Relaxed surfaces of Sb2Te3 (C2/m)

Miller indices refer to the conventional cell with roughly a = 15.1 Å, b = 4.3 Å, c = 10.6 Å, beta = 95.5°. A slab's termination, or an adsorbate's site, needn't be the most stable one. Unless it was free, the lattice is the bulk crystal's, which may come from another functional.

A (100) slab (8 Sb and 12 Te atoms), relaxed in r2SCAN+rVV10:
20
Lattice="4.2638 0 0 0 10.4439 0 0 0 28.3849" pbc="T T F"
Te 0 6.74 7.139
Sb 2.132 5.2 8.419
Te 2.132 10.302 8.536
Sb 0 8.558 9.661
Te 0 3.125 10.009
Te 2.132 6.58 10.89
Sb 2.132 1.16 11.229
Te 0 9.853 12.356
Sb 0 4.542 12.465
Te 2.132 2.978 13.758
Te 2.132 7.466 14.627
Sb 0 5.902 15.92
Te 0 0.591 16.029
Sb 2.132 9.284 17.156
Te 2.132 3.863 17.495
Te 0 7.319 18.376
Sb 0 1.886 18.724
Te 2.132 0.142 19.849
Sb 2.132 5.244 19.966
Te 0 3.704 21.246

A (401) slab (16 Sb and 24 Te atoms), relaxed in r2SCAN+rVV10:
40
Lattice="4.2638 0 0 -2.1319 22.8981 0 0 0 28.5908" pbc="T T F"
Te 0.003 4.098 7.097
Te 2.133 7.893 7.255
Te 0.003 11.609 7.635
Sb 2.134 3.078 8.8
Sb 0.002 6.663 8.943
Sb 2.134 10.044 9.254
Sb 0.003 13.48 9.685
Te 2.133 17.03 10.542
Te 2.134 5.163 10.723
Te 0 20.894 10.679
Te 0.002 1.592 10.995
Te 0.003 8.791 10.985
Te 2.135 12.423 11.334
Sb 0 16.007 12.273
Sb 2.132 19.619 12.323
Sb 2.134 0.14 12.766
Sb 0.003 3.726 12.868
Te 2.13 7.213 13.993
Te 0 18.143 14.136
Te -0.003 11.027 14.178
Te 2.135 21.742 14.413
Te 2.132 14.627 14.455
Te 2.134 2.659 14.598
Sb -0.003 6.145 15.722
Sb 2.13 9.732 15.825
Sb 0 13.151 16.267
Sb 2.132 16.763 16.318
Te -0.003 20.347 17.256
Te -0.003 1.081 17.606
Te -0.002 8.28 17.596
Te 2.13 4.709 17.867
Te 2.132 11.876 17.912
Te -0.001 15.74 18.049
Sb 2.129 19.29 18.906
Sb -0.003 22.726 19.337
Sb -0.002 3.209 19.648
Sb 2.13 6.794 19.791
Te 2.129 21.161 20.955
Te 2.13 1.978 21.336
Te -0.003 5.774 21.494

A (40-1) slab (12 Sb and 18 Te atoms), relaxed in r2SCAN+rVV10:
30
Lattice="4.2638 0 0 2.1319 21.475 0 0 0 30.0947" pbc="T T F"
Te 4.264 9.004 7.099
Sb 2.132 7.152 7.677
Te 2.132 11.532 9.7
Sb 4.264 9.473 10.224
Te 2.132 7.205 10.434
Te 4.264 18.537 10.794
Sb 2.132 16.66 11.481
Te 4.264 14.117 12.195
Sb 2.132 11.867 12.638
Te 4.264 9.82 13.127
Te 2.132 21.397 13.33
Sb 4.264 19.368 13.797
Te 2.132 17.106 14.263
Te 2.132 6.888 14.407
Sb 4.264 14.569 14.991
Sb 4.264 5.013 15.103
Te 2.132 12.694 15.687
Te 2.132 2.475 15.831
Sb 4.264 0.214 16.297
Te 4.264 19.66 16.764
Te 4.264 9.762 16.968
Sb 2.132 7.715 17.457
Te 4.264 5.465 17.899
Sb 2.132 2.922 18.613
Te 4.264 1.045 19.3
Te 2.132 12.376 19.661
Sb 4.264 10.108 19.871
Te 2.132 8.049 20.395
Sb 2.132 12.43 22.417
Te 4.264 10.578 22.996

A (201) slab (12 Sb and 18 Te atoms), relaxed in r2SCAN+rVV10:
30
Lattice="4.2638 0 0 -2.1319 13.4651 0 0 0 30.526" pbc="T T F"
Te -0.005 0.383 7.129
Te -0.002 10.15 7.719
Sb -0.007 2.724 8.624
Te 2.13 6.404 8.555
Sb -0.005 12.747 9.091
Sb 2.129 9.384 9.665
Te 2.124 2.123 10.489
Sb -0.003 5.863 10.477
Te 2.127 11.966 11.083
Te -0.002 8.391 11.778
Te 2.131 5.073 12.946
Te 0.001 1.51 13.568
Sb 2.131 7.613 14.239
Te 0.001 11.233 14.349
Sb -0.001 4.105 15.039
Sb 2.133 0.673 15.487
Te -0.001 7.01 16.177
Sb 2.132 10.63 16.287
Te 2.131 3.269 16.958
Te 2.133 13.17 17.58
Te 0.002 9.853 18.748
Te 2.137 6.277 19.443
Te 0.008 2.655 20.037
Sb 0.003 12.381 20.049
Sb 2.135 8.859 20.861
Sb 0.005 5.496 21.435
Sb 2.139 2.054 21.902
Te 2.134 11.839 21.971
Te 0.002 8.094 22.807
Te 2.136 4.395 23.397
